Relaxed surfaces of NaBPd3 (Pm-3m)

Miller indices refer to the conventional cell with roughly a = 4.2 Å. A slab's termination, or an adsorbate's site, needn't be the most stable one. Unless it was free, the lattice is the bulk crystal's, which may come from another functional.

A (100) slab (4 B, 4 Na and 12 Pd atoms), relaxed in r2SCAN with the first 10 atoms held:
20
Lattice="4.1835 0 0 0 4.1835 0 0 0 29.4622" pbc="T T F"
Na 0 0 11.593
Pd 2.092 2.092 11.593
Pd 2.092 0 13.685
Pd 0 2.092 13.685
B 2.092 2.092 13.685
Na 0 0 15.777
Pd 2.092 2.092 15.777
Pd 2.092 0 17.869
Pd 0 2.092 17.869
B 2.092 2.092 17.869
Na 0 0 7.297
Pd 2.092 2.092 7.506
Pd 2.092 0 9.533
Pd 0 2.092 9.533
B 2.092 2.092 9.468
Na 0 0 19.926
Pd 2.092 2.092 19.956
Pd 2.092 0 21.935
Pd 0 2.092 21.935
B 2.092 2.092 22.126

A (100) slab (8 B, 8 Na and 24 Pd atoms), relaxed in r2SCAN:
40
Lattice="4.1835 0 0 0 8.367 0 0 0 31.554" pbc="T T F"
Na 0 0.143 7.487
Pd 2.092 6.249 7.551
B 2.092 2.094 9.34
B 2.092 6.27 9.485
Pd 2.092 0.054 9.556
Pd 0 2.118 9.629
Pd 2.092 4.118 9.6
Pd 0 6.252 9.554
Pd 2.092 2.076 11.583
Pd 2.092 6.265 11.603
Na 0 8.342 11.635
Na 0 4.195 11.659
B 2.092 2.083 13.636
Pd 0 2.08 13.723
Pd 2.092 4.175 13.731
Pd 0 6.272 13.739
B 2.092 6.268 13.68
Pd 2.092 8.359 13.727
Pd 2.092 2.082 15.763
Na 0 4.175 15.776
Pd 2.092 6.266 15.791
Na 0 8.359 15.778
Pd 0 2.089 17.815
Pd 2.092 4.175 17.827
Pd 0 6.264 17.831
Pd 2.092 8.358 17.823
B 2.092 2.084 17.874
B 2.092 6.266 17.918
Na 0 0.011 19.895
Na 0 4.158 19.919
Pd 2.092 2.082 19.951
Pd 2.092 6.26 19.971
Pd 0 6.301 21.925
Pd 0 2.069 22
Pd 2.092 4.238 21.998
Pd 2.092 8.302 21.954
B 2.092 2.086 22.069
B 2.092 6.277 22.214
Pd 2.092 2.066 24.003
Na 0 4.327 24.067

A (110) slab (10 B, 10 Na and 30 Pd atoms), relaxed in r2SCAN:
50
Lattice="5.9164 0 0 0 8.367 0 0 0 29.6109" pbc="T T F"
Pd 1.429 6.275 7.555
Pd 4.487 6.275 7.555
Na 0 0.262 8.616
Na 0 3.921 8.616
B 2.958 6.275 8.809
B 2.958 2.092 8.94
Pd 2.958 0.07 9.051
Pd 2.958 4.114 9.051
Pd 1.413 6.275 10.281
Pd 4.503 6.275 10.281
Pd 1.496 2.092 10.401
Pd 4.42 2.092 10.401
Pd 0 0.012 11.807
Pd 0 4.172 11.807
B 0 6.275 11.801
B 0 2.092 11.876
Na 2.958 4.216 11.886
Na 2.958 8.334 11.886
Pd 1.461 6.275 13.303
Pd 4.456 6.275 13.303
Pd 1.47 2.092 13.361
Pd 4.446 2.092 13.361
Na 0 0 14.805
Pd 2.958 0 14.805
B 2.958 2.092 14.842
Na 0 4.183 14.805
Pd 2.958 4.183 14.805
B 2.958 6.275 14.769
Pd 1.47 6.275 16.25
Pd 4.446 6.275 16.25
Pd 1.461 2.092 16.308
Pd 4.456 2.092 16.308
Na 2.958 0.033 17.725
Na 2.958 4.151 17.725
B 0 6.275 17.735
B 0 2.092 17.81
Pd 0 4.195 17.804
Pd 0 8.355 17.804
Pd 1.496 6.275 19.21
Pd 4.42 6.275 19.21
Pd 1.413 2.092 19.33
Pd 4.503 2.092 19.33
Pd 2.958 4.253 20.559
Pd 2.958 8.297 20.559
B 2.958 6.275 20.67
B 2.958 2.092 20.801
Na 0 4.446 20.995
Na 0 8.105 20.995
Pd 1.429 2.092 22.056
Pd 4.487 2.092 22.056

A (111) slab (12 B, 12 Na and 36 Pd atoms), relaxed in r2SCAN:
60
Lattice="5.9164 0 0 0 10.2474 0 0 0 29.3121" pbc="T T F"
B 0 0.044 7.688
Na 2.958 8.548 8.015
Na 0 3.361 8.144
Pd 2.958 3.572 8.718
Pd 1.555 5.942 8.735
Pd 4.362 5.942 8.735
Pd 0 8.574 8.671
Pd 1.469 0.793 8.751
Pd 4.448 0.793 8.751
B 0 6.709 9.736
B 2.958 1.927 9.783
Pd 0 4.99 10.933
Pd 1.52 7.697 10.915
Pd 4.396 7.697 10.915
Pd 2.958 0.018 10.974
Pd 1.427 2.528 11.037
Pd 4.489 2.528 11.037
Na 2.958 5.101 11.142
Na 0 10.196 11.133
B 2.958 8.568 12.141
B 0 3.422 12.302
Na 0 6.818 13.324
Na 2.958 1.694 13.405
Pd 0 1.702 13.485
Pd 1.475 4.264 13.492
Pd 4.441 4.264 13.492
Pd 2.958 6.877 13.456
Pd 1.512 9.351 13.476
Pd 4.404 9.351 13.476
B 0 10.184 14.64
B 2.958 5.187 14.672
Pd 1.483 0.86 15.82
Pd 4.433 0.86 15.82
Pd 2.958 3.421 15.827
Pd 1.446 6.02 15.836
Pd 4.471 6.02 15.836
Na 0 3.43 15.907
Pd 0 8.494 15.856
Na 2.958 8.553 15.988
B 2.958 1.702 17.01
B 0 6.804 17.171
Na 0 0.023 18.17
Na 2.958 5.175 18.179
Pd 1.531 2.596 18.275
Pd 4.385 2.596 18.275
Pd 0 5.106 18.339
Pd 2.958 0.134 18.379
Pd 1.438 7.674 18.397
Pd 4.479 7.674 18.397
B 0 3.196 19.529
B 2.958 8.662 19.576
Pd 0 1.552 20.594
Pd 1.489 4.33 20.561
Pd 4.427 4.33 20.561
Pd 2.958 6.797 20.641
Pd 1.403 9.43 20.577
Pd 4.513 9.43 20.577
Na 2.958 1.763 21.168
Na 0 6.823 21.297
B 2.958 5.08 21.624

A (210) slab (12 B, 12 Na and 36 Pd atoms), relaxed in r2SCAN:
60
Lattice="8.367 0 0 0 9.3546 0 0 0 26.0455" pbc="T T F"
Na 8.356 5.732 7.397
Pd 2.163 0.956 7.788
Pd 5.269 4.509 7.924
Pd 2.459 3.77 8.297
B 2.133 8.433 8.404
B 6.328 8.367 8.503
Pd 4.269 8.367 8.642
Pd 0.016 8.425 8.678
Na 8.144 2.064 8.979
Na 4.53 1.918 9.104
Pd 2.152 6.585 9.282
Pd 6.306 6.571 9.4
B 6.201 4.404 9.684
B 2.041 4.593 10.036
Pd 8.303 4.708 10.182
Pd 6.32 0.02 10.298
Pd 2.14 0.088 10.305
Pd 4.173 4.733 10.353
Pd 2.102 2.777 11.077
Pd 6.326 2.908 11.18
Na 0.048 7.436 11.283
Na 4.202 7.46 11.301
Pd 0.01 0.97 11.976
Pd 4.216 0.98 12.006
Pd 2.083 5.52 12.043
Pd 6.301 5.54 12.039
B 6.294 1.039 12.174
B 2.106 0.994 12.252
Na 0.024 3.746 12.994
Pd 2.123 8.388 12.999
Pd 6.306 8.45 13.046
Na 4.208 3.738 13.051
B 6.289 6.489 13.794
B 2.11 6.445 13.871
Pd 2.117 1.944 14.007
Pd 6.267 1.964 14.002
Pd 0.032 6.504 14.039
Pd 4.193 6.514 14.07
Na 0.018 0.024 14.744
Na 4.232 0.048 14.762
Pd 2.142 4.576 14.866
Pd 6.285 4.706 14.968
Pd 8.357 2.751 15.692
Pd 6.324 7.396 15.741
Pd 2.137 7.463 15.748
Pd 4.12 2.776 15.863
B 6.224 2.89 16.009
B 2.018 3.08 16.361
Pd 2.123 0.913 16.646
Pd 6.335 0.898 16.764
Na 0.347 5.565 16.942
Na 3.96 5.42 17.067
Pd 4.2 8.413 17.368
Pd 0.086 8.472 17.404
B 2.145 8.471 17.543
B 6.316 8.406 17.642
Pd 6.642 3.714 17.749
Pd 1.086 2.975 18.122
Pd 6.347 6.528 18.257
Na 4.172 1.751 18.649

A (100) slab (2 B, 2 Na and 6 Pd atoms), relaxed in RPBE with the first 5 atoms held:
10
Lattice="4.2609 0 0 0 4.2609 0 0 0 21.2113" pbc="T T F"
Na 0 0 5.997
Pd 2.13 2.13 6.285
Pd 2.13 0 8.29
Pd 0 2.13 8.29
B 2.13 2.13 8.29
Na 0 0 10.411
Pd 2.13 2.13 10.434
Pd 2.13 0 12.506
Pd 0 2.13 12.506
B 2.13 2.13 12.562

A (100) slab with H added as an adsorbate (4 B, 1 H, 4 Na and 12 Pd atoms), relaxed in RPBE with the first 10 atoms held:
21
Lattice="4.2609 4.2609 0 -4.2609 4.2609 0 0 0 21.2113" pbc="T T F"
B -2.13 2.13 6.159
Pd 0 2.13 6.213
B 2.13 2.13 6.159
Pd -2.13 4.261 6.213
Pd 2.13 4.261 6.213
Pd 0 6.391 6.213
Na 0 0 8.29
Pd -2.13 2.13 8.29
Pd 2.13 2.13 8.29
Na 0 4.261 8.29
Pd 2.13 4.261 10.25
B -2.13 2.133 10.449
Pd 0 2.13 10.399
B -2.13 6.388 10.449
Pd 0 6.391 10.399
Pd -2.13 4.261 10.579
Pd 2.13 2.527 12.457
Pd 2.13 5.995 12.457
Na -3.996 4.261 12.823
Na -0.265 4.261 12.823
H 2.13 4.261 13.099

A (100) slab with H added as an adsorbate (4 B, 1 H, 4 Na and 12 Pd atoms), relaxed in RPBE with the first 10 atoms held:
21
Lattice="4.2609 4.2609 0 -4.2609 4.2609 0 0 0 21.2113" pbc="T T F"
Na 0 0 5.997
Na 0 4.261 5.997
Pd -2.13 2.13 6.285
Pd 2.13 2.13 6.285
B -2.13 2.13 8.29
Pd 0 2.13 8.29
B 2.13 2.13 8.29
Pd -2.13 4.261 8.29
Pd 2.13 4.261 8.29
Pd 0 6.391 8.29
Na -0.002 0.002 10.355
Pd -2.134 2.134 10.448
Pd 2.128 2.132 10.448
Na -0.001 4.262 10.477
Pd -0.001 2.034 12.56
B -2.132 2.132 12.581
B 2.13 2.131 12.581
Pd -2.228 4.262 12.558
Pd 2.227 4.262 12.56
Pd -0.001 6.489 12.558
H -0.016 0.016 12.819

A (100) slab with H added as an adsorbate (4 B, 1 H, 4 Na and 12 Pd atoms), relaxed in RPBE with the first 10 atoms held:
21
Lattice="4.2609 4.2609 0 -4.2609 4.2609 0 0 0 21.2113" pbc="T T F"
Na 0 0 5.997
Na 0 4.261 5.997
Pd -2.13 2.13 6.285
Pd 2.13 2.13 6.285
B -2.13 2.13 8.29
Pd 0 2.13 8.29
B 2.13 2.13 8.29
Pd -2.13 4.261 8.29
Pd 2.13 4.261 8.29
Pd 0 6.391 8.29
Na -0.021 0.021 10.38
Pd -2.159 2.159 10.432
Pd 2.111 2.15 10.423
Na -0.004 4.265 10.409
Pd -2.147 4.196 12.449
Pd 0.065 6.408 12.449
Pd 0.129 2.094 12.51
Pd 2.167 4.131 12.51
B -2.04 2.04 12.609
B -2.018 6.279 12.593
H -1.332 1.332 13.533

A (100) slab with H added as an adsorbate (4 B, 1 H, 4 Na and 12 Pd atoms), relaxed in RPBE with the first 10 atoms held:
21
Lattice="4.2609 4.2609 0 -4.2609 4.2609 0 0 0 21.2113" pbc="T T F"
B -2.13 2.13 6.159
Pd 0 2.13 6.213
B 2.13 2.13 6.159
Pd -2.13 4.261 6.213
Pd 2.13 4.261 6.213
Pd 0 6.391 6.213
Na 0 0 8.29
Pd -2.13 2.13 8.29
Pd 2.13 2.13 8.29
Na 0 4.261 8.29
B -2.097 2.13 10.426
Pd 0.045 2.13 10.398
Pd -2.163 4.264 10.393
Pd 2.098 4.257 10.393
Pd 0.014 6.391 10.36
B -2.079 6.391 10.521
Pd -1.895 2.13 12.415
Pd 1.869 2.13 12.527
Na -0.063 4.497 12.813
Na -0.063 8.286 12.813
H -1.305 6.391 13.805
